Relaxed point defects in InAlSe2 (C2/c)

Each is one defect in a periodic cell, named by the atoms that it adds and removes. Nearby atoms may have rearranged, and its site needn't be the most stable one. Unless it was free, the lattice is the bulk crystal's, which may come from another functional.

In in place of one Se atom (Al16In17Se31, charge -3), relaxed in r2SCAN:
64
Lattice="0 -10.7645 0 -10.794 0 0.1405 1.8864 0 -15.9378" pbc="T T T"
Se 1.5 -7.199 -14.76
Se -1.502 -4.616 -14.832
Se -3.943 -1.836 -14.809
Se -6.759 -9.976 -14.681
In -1.407 -10.342 -14.012
In -4.726 -6.668 -13.933
In 0.993 -1.945 -13.874
In -7.309 -4.974 -13.586
Al -0.012 -5.847 -13.342
Al -2.714 -3.233 -13.302
Al -5.276 -0.517 -13.334
Al -8.056 -8.665 -13.158
Se -1.341 -7.51 -12.189
Se -4.019 -9.806 -11.984
Se -6.583 -1.974 -11.986
In 1.292 -4.108 -11.874
Se -1.368 -1.869 -11.852
Se -9.371 -10.156 -11.844
Se -3.874 -4.688 -11.829
Se -6.584 -7.502 -11.66
Al 0.119 -8.658 -10.676
Al -2.755 -0.449 -10.552
Al -7.966 -5.867 -10.477
Al -5.201 -3.238 -10.491
In -0.868 -5.177 -10.118
In -8.842 -1.917 -9.903
In -6.529 -10.263 -9.75
In -3.302 -7.131 -9.677
Se -1.353 -9.82 -9.186
Se -9.392 -7.288 -9.04
Se -6.438 -4.632 -9.002
Se -4.067 -1.727 -9.017
Se 0.342 -3.375 -6.827
Se -5.072 -8.743 -6.721
Se -2.19 -6.268 -6.673
Se -7.554 -0.864 -6.609
In 0.058 -8.394 -6.482
In -5.418 -3.098 -6.411
In -1.867 -1.133 -6.053
In -7.237 -6.552 -5.979
Al -0.859 -4.793 -5.319
Al -6.266 -10.179 -5.211
Al -3.627 -7.543 -5.243
Al -9.015 -2.156 -5.214
Se 0.471 -6.234 -3.99
Se -2.281 -3.422 -3.996
Se -7.707 -8.809 -3.906
Se -2.133 -8.841 -3.924
Se -4.916 -6.042 -3.887
Se -4.908 -0.855 -3.927
Se -7.553 -3.454 -3.842
Se -10.307 -0.684 -3.835
Al -3.571 -10.197 -2.596
Al -0.822 -2.146 -2.6
Al -6.212 -7.549 -2.543
Al -8.984 -4.809 -2.511
In -2.576 -6.607 -1.793
In -7.972 -1.182 -1.734
In -4.441 -3.068 -1.48
In -9.862 -8.438 -1.316
Se -2.264 -0.859 -1.191
Se -4.779 -8.779 -1.081
Se -7.67 -6.27 -1.138
Se -10.19 -3.39 -0.996

In in place of one Se atom (Al16In17Se31, charge +2, atomic moments summing to 0.4 μB), relaxed in r2SCAN:
64
Lattice="0 -10.7645 0 -10.794 0 0.1405 1.8864 0 -15.9378" pbc="T T T"
Se 1.28 -7.336 -14.765
Se -1.293 -4.402 -14.763
Se -4.155 -1.921 -14.744
Se -6.741 -9.876 -14.627
In -4.511 -7.684 -14.263
In 0.926 -2.223 -14.283
In -0.898 -9.631 -14.237
In -6.319 -4.174 -14.201
Al -0.057 -5.921 -13.38
Al -2.743 -3.181 -13.28
Al -5.42 -0.558 -13.251
Al -8.142 -8.621 -13.145
Se -1.535 -7.311 -12.121
Se -4.032 -4.711 -11.948
Se 1.141 -4.478 -11.887
Se -6.853 -1.926 -11.895
Se -1.283 -1.913 -11.863
Se 1.403 -10.081 -11.845
Se -4.158 -9.881 -11.801
Se -6.679 -7.359 -11.703
Al -0.092 -8.584 -10.756
Al -8.025 -5.742 -10.691
Al -5.357 -3.28 -10.59
Al -2.665 -0.511 -10.557
In -1.651 -4.338 -9.941
In -6.128 -10.688 -9.681
In -3.521 -7.453 -9.413
In -8.197 -8.49 -9.279
In -9.086 -2.236 -9.288
Se -1.402 -9.775 -9.144
Se -6.82 -4.488 -9.085
Se -4.02 -1.909 -9.088
Se 0.337 -3.352 -6.784
Se -5.046 -8.748 -6.74
Se -2.115 -6.306 -6.681
Se -7.53 -0.917 -6.599
In 0.11 -8.484 -6.03
In -5.277 -3.126 -5.962
In -1.892 -1.05 -5.966
In -7.312 -6.522 -5.927
Al -3.613 -7.529 -5.256
Al -0.87 -4.79 -5.296
Al -6.261 -10.164 -5.231
Al -9.02 -2.144 -5.161
Se -2.278 -3.392 -3.968
Se -7.668 -8.78 -3.882
Se -2.135 -8.802 -3.868
Se 0.459 -6.202 -3.912
Se -4.922 -6.015 -3.93
Se -4.933 -0.812 -3.853
Se -7.543 -3.429 -3.788
Se -10.303 -0.624 -3.817
Al -0.793 -2.111 -2.581
Al -3.555 -10.169 -2.514
Al -6.174 -7.489 -2.512
Al -8.959 -4.789 -2.437
In -2.46 -6.378 -1.878
In -7.879 -1.026 -1.789
In -4.483 -3.121 -1.664
In -9.861 -8.499 -1.546
Se -7.641 -6.253 -1.057
Se -2.271 -0.886 -1.133
Se -4.754 -8.715 -1.024
Se -10.19 -3.364 -0.956

In in place of one Se atom (Al16In17Se31, charge -2, atomic moments summing to 0.5 μB), relaxed in r2SCAN:
64
Lattice="0 -10.7645 0 -10.794 0 0.1405 1.8864 0 -15.9378" pbc="T T T"
Se -1.334 -4.507 -14.886
Se -4.345 -1.99 -14.928
Se 1.473 -6.96 -14.832
Se -6.616 -9.801 -14.668
In -1.215 -9.733 -14.038
In -4.274 -7.767 -13.984
In -6.608 -4.624 -13.9
In 1.088 -2.639 -13.938
Al -2.775 -3.145 -13.549
Al -8.072 -8.445 -13.306
Al -5.43 -0.627 -13.278
Al 0.122 -5.647 -13.234
Se -1.393 -1.562 -12.445
Se 1.342 -10.036 -12.321
Se -3.88 -4.688 -12.111
Se -1.233 -7.301 -12.02
Se -4.193 -9.927 -11.856
Se -6.696 -7.135 -11.869
Se -6.716 -2.142 -11.896
In 0.922 -4.037 -11.13
Al 0.227 -8.659 -10.69
Al -2.629 -0.546 -10.673
Al -5.106 -3.33 -10.556
Al -8.044 -5.818 -10.251
In -1.718 -5.078 -10.068
In -8.861 -1.309 -9.944
In -6.592 -9.497 -9.589
In -4.111 -7.056 -9.439
Se -1.115 -10.068 -9.312
Se -3.701 -2.031 -9.163
Se -6.128 -4.853 -8.991
Se -9.094 -7.637 -8.947
Se 0.337 -3.407 -6.8
Se -5.043 -8.814 -6.598
Se -2.183 -6.315 -6.612
Se -7.554 -0.912 -6.578
In -0.095 -8.625 -6.518
In -5.264 -2.991 -6.304
In -1.8 -1.232 -6.06
In -7.348 -6.493 -5.867
Al -0.85 -4.821 -5.273
Al -9.031 -2.195 -5.175
Al -6.299 -10.223 -5.138
Al -3.621 -7.564 -5.15
Se 0.452 -0.683 -3.982
Se -7.738 -8.83 -3.851
Se -4.946 -6.04 -3.862
Se -2.291 -3.461 -3.938
Se -2.12 -8.865 -3.838
Se -10.271 -6.263 -3.84
Se -7.52 -3.471 -3.834
Se -4.939 -0.876 -3.811
Al -0.813 -2.155 -2.574
Al -3.553 -10.221 -2.515
Al -6.241 -7.536 -2.512
Al -8.953 -4.817 -2.489
In -7.918 -1.08 -1.763
In -2.552 -6.54 -1.744
In -4.459 -3.12 -1.555
In -9.974 -8.376 -1.45
Se -4.803 -8.767 -1.068
Se -7.676 -6.272 -1.056
Se -2.262 -0.91 -1.104
Se -10.165 -3.396 -1.005

In in place of one Al atom (Al15In17Se32, charge -2), relaxed in r2SCAN:
64
Lattice="0 -10.7645 0 -10.794 0 0.1405 1.8864 0 -15.9378" pbc="T T T"
Se 1.118 -7.615 -14.94
Se -1.819 -4.943 -14.808
Se -4.084 -1.988 -14.751
Se -6.735 -9.892 -14.599
In 0.938 -1.512 -14.124
In -1.078 -9.625 -13.942
In -4.714 -7.077 -13.809
In -6.681 -4.538 -13.816
Al 0.058 -5.878 -13.652
Al -2.815 -3.383 -13.285
Al -5.323 -0.561 -13.29
Al -8.162 -8.584 -13.17
Se 1.496 -4.121 -13.085
Se -3.851 -9.873 -12.072
Se -1.236 -2.102 -11.967
Se -6.651 -1.973 -11.885
Se -7.063 -7.014 -11.797
Se -9.261 -10.138 -11.685
Se -0.942 -7.056 -11.732
Se -3.946 -4.768 -11.671
Al -2.597 -0.595 -10.687
Al 0.285 -8.666 -10.43
Al -5.235 -3.199 -10.397
In -9.115 -5.368 -10.121
In -6.848 -9.295 -9.807
In -1.535 -4.295 -9.756
In -3.58 -7.773 -9.723
In -8.793 -2.306 -9.394
Se -1.383 -9.89 -9.237
Se -3.777 -1.861 -9.071
Se -6.606 -4.304 -8.829
Se -9.123 -7.812 -8.559
Se 0.388 -3.377 -6.821
Se -4.921 -8.836 -6.728
Se -2.075 -6.385 -6.746
Se -7.557 -0.867 -6.647
In 0.017 -8.846 -6.45
In -5.312 -3.075 -6.499
In -7.269 -6.486 -5.993
In -2.043 -1.095 -5.894
Al -0.789 -4.886 -5.373
Al -6.185 -10.227 -5.255
Al -3.535 -7.577 -5.25
Al -8.985 -2.161 -5.198
Se -10.169 -6.305 -3.963
Se -2.226 -3.542 -4.012
Se -7.618 -8.859 -3.947
Se -4.861 -6.088 -3.914
Se -7.48 -3.464 -3.875
Se -4.838 -0.872 -3.91
Se -2.099 -8.845 -3.809
Se -10.287 -0.719 -3.789
Al -6.15 -7.585 -2.554
Al -8.909 -4.858 -2.564
Al -0.778 -2.254 -2.618
Al -3.557 -10.211 -2.52
In -2.586 -6.534 -1.823
In -7.946 -1.241 -1.737
In -9.779 -8.525 -1.575
In -4.475 -3.167 -1.57
Se -7.613 -6.308 -1.151
Se -2.27 -1.002 -1.194
Se -4.776 -8.81 -1.018
Se -10.14 -3.49 -1.022

In in place of one Al atom (Al15In17Se32, charge -1, atomic moments summing to 0.6 μB), relaxed in r2SCAN:
64
Lattice="0 -10.7645 0 -10.794 0 0.1405 1.8864 0 -15.9378" pbc="T T T"
Se 1.141 -7.518 -14.887
Se -1.725 -4.822 -14.824
Se -4.181 -1.999 -14.774
Se -6.829 -9.977 -14.654
In 1.043 -1.531 -14.125
In -1.139 -9.595 -13.946
In -4.442 -7.104 -13.942
In -6.643 -4.435 -13.867
Al 0.005 -5.878 -13.55
Al -2.821 -3.309 -13.322
Al -5.38 -0.551 -13.302
Al -8.156 -8.608 -13.208
Se 1.457 -4.195 -12.753
Se -3.968 -9.86 -12.031
Se -1.279 -1.97 -12.044
Se -6.776 -7.21 -11.873
Se -6.706 -1.935 -11.862
Se -1.169 -7.131 -11.824
Se -9.349 -10.077 -11.704
Se -3.952 -4.727 -11.731
Al -2.665 -0.569 -10.677
Al 0.137 -8.612 -10.471
In -8.505 -5.659 -10.396
Al -5.244 -3.179 -10.439
In -1.453 -4.214 -9.928
In -6.986 -9.498 -9.759
In -3.679 -7.749 -9.66
In -8.858 -2.243 -9.405
Se -1.456 -9.866 -9.22
Se -3.752 -1.943 -9.069
Se -6.688 -4.285 -8.907
Se -9.24 -7.668 -8.668
Se 0.407 -3.391 -6.799
Se -4.957 -8.806 -6.727
Se -2.09 -6.368 -6.736
Se -7.519 -0.925 -6.631
In 0.008 -8.704 -6.383
In -5.333 -3.146 -6.31
In -7.266 -6.505 -5.907
In -1.882 -1.098 -5.936
Al -0.795 -4.882 -5.356
Al -6.182 -10.233 -5.254
Al -3.55 -7.569 -5.246
Al -8.971 -2.179 -5.169
Se -2.22 -3.526 -4.001
Se -7.619 -8.882 -3.925
Se -10.171 -6.291 -3.93
Se -4.867 -6.097 -3.878
Se -4.809 -0.888 -3.944
Se -2.092 -8.844 -3.833
Se -7.477 -3.47 -3.818
Se -10.277 -0.725 -3.776
Al -0.776 -2.247 -2.591
Al -3.526 -10.233 -2.538
Al -6.155 -7.606 -2.527
Al -8.898 -4.871 -2.506
In -2.563 -6.552 -1.794
In -7.943 -1.216 -1.688
In -9.842 -8.517 -1.593
In -4.472 -3.132 -1.61
Se -2.255 -0.987 -1.165
Se -7.622 -6.35 -1.102
Se -4.765 -8.848 -1.029
Se -10.15 -3.498 -0.988
